Relaxed surfaces of TeZrRu (F-43m)

Miller indices refer to the conventional cell with roughly a = 6.2 Å. A slab's termination, or an adsorbate's site, needn't be the most stable one. Unless it was free, the lattice is the bulk crystal's, which may come from another functional.

A (110) slab (7 Ru, 7 Te and 7 Zr atoms), relaxed in r2SCAN+rVV10:
21
Lattice="4.4353 0 0 0 6.2724 0 0 0 28.3059" pbc="T T F"
Te 0 6.148 7.317
Zr 0 3.083 7.621
Ru 2.218 1.602 7.698
Zr 2.218 0.057 9.666
Ru 0 4.672 9.718
Te 2.218 3.189 9.758
Te 0 0.015 11.928
Ru 2.218 1.585 11.942
Zr 0 3.147 11.941
Zr 2.218 0.012 14.153
Te 2.218 3.154 14.153
Ru 0 4.721 14.153
Te 0 0.015 16.378
Ru 2.218 1.585 16.364
Zr 0 3.147 16.365
Te 2.218 3.189 18.548
Zr 2.218 0.057 18.64
Ru 0 4.672 18.587
Ru 2.218 1.602 20.608
Zr 0 3.083 20.685
Te 0 6.148 20.989

A (111) slab (4 Ru, 4 Te and 4 Zr atoms), relaxed in r2SCAN+rVV10 with the first 6 atoms held:
12
Lattice="4.4353 0 0 -2.2176 3.8411 0 0 0 27.6749" pbc="T T F"
Zr 2.218 1.28 11.121
Ru 0 0 12.027
Te 0 2.561 12.932
Zr 0 0 14.743
Ru 0 2.561 15.648
Te 2.218 1.28 16.554
Zr 0 2.561 7.545
Ru 2.218 1.28 8.438
Te 0 0 9.293
Zr 0 2.561 18.375
Ru 2.218 1.28 19.227
Te 0 0 20.055

A (331) slab (10 Ru, 10 Te and 10 Zr atoms), relaxed in r2SCAN+rVV10 with the first 12 atoms held:
30
Lattice="4.4353 0 0 2.2176 9.6665 0 0 0 28.6705" pbc="T T F"
Zr 4.435 4.07 11.817
Ru 2.218 2.544 12.177
Te 4.435 1.018 12.536
Zr 2.218 7.631 13.256
Ru 4.435 6.105 13.616
Te 2.218 4.579 13.975
Zr 2.218 1.526 14.695
Ru 0 0 15.055
Te 4.435 8.14 15.414
Zr 4.435 5.088 16.134
Ru 2.218 3.561 16.494
Te 4.435 2.035 16.853
Zr 4.435 3.061 7.658
Ru 2.218 1.654 8.058
Te 2.218 9.561 8.065
Zr 2.218 6.649 8.912
Ru 4.435 5.098 9.342
Te 2.218 3.64 9.698
Zr 2.218 0.539 10.324
Ru 2.218 8.606 10.725
Te 4.435 7.151 11.092
Zr 2.218 8.705 17.626
Ru 4.435 7.101 17.935
Te 2.218 5.63 18.233
Zr 2.218 2.558 19.032
Ru 4.435 1.066 19.343
Te 4.435 9.14 19.831
Zr 4.435 6.147 20.343
Ru 2.218 4.616 20.624
Te 4.435 3.186 21.15

A (100) slab (10 Ru, 10 Te and 10 Zr atoms), relaxed in r2SCAN+rVV10:
30
Lattice="6.2724 0 0 0 6.2724 0 0 0 30.6811" pbc="T T F"
Ru 1.568 4.704 7.886
Te 6.136 0.137 8.96
Te 3.273 2.999 8.96
Zr 0.096 3.232 9.133
Zr 3.041 6.177 9.133
Ru 1.568 1.568 10.666
Ru 4.704 4.704 10.666
Zr 0 0 12.174
Te 3.14 0.004 12.226
Zr 3.136 3.136 12.174
Te 6.268 3.132 12.226
Ru 4.704 1.568 13.772
Ru 1.568 4.704 13.769
Te 0 0 15.341
Zr 3.135 0 15.341
Zr 0.001 3.136 15.341
Te 3.136 3.136 15.341
Ru 1.568 1.568 16.912
Ru 4.704 4.704 16.909
Zr 0 0 18.507
Zr 3.136 3.136 18.507
Te 6.268 3.14 18.456
Te 3.14 6.268 18.456
Ru 4.704 1.568 20.015
Ru 1.568 4.704 20.015
Zr 3.041 0.096 21.548
Zr 0.096 3.041 21.548
Te 3.273 3.273 21.721
Te 6.136 6.136 21.721
Ru 1.568 1.568 22.795
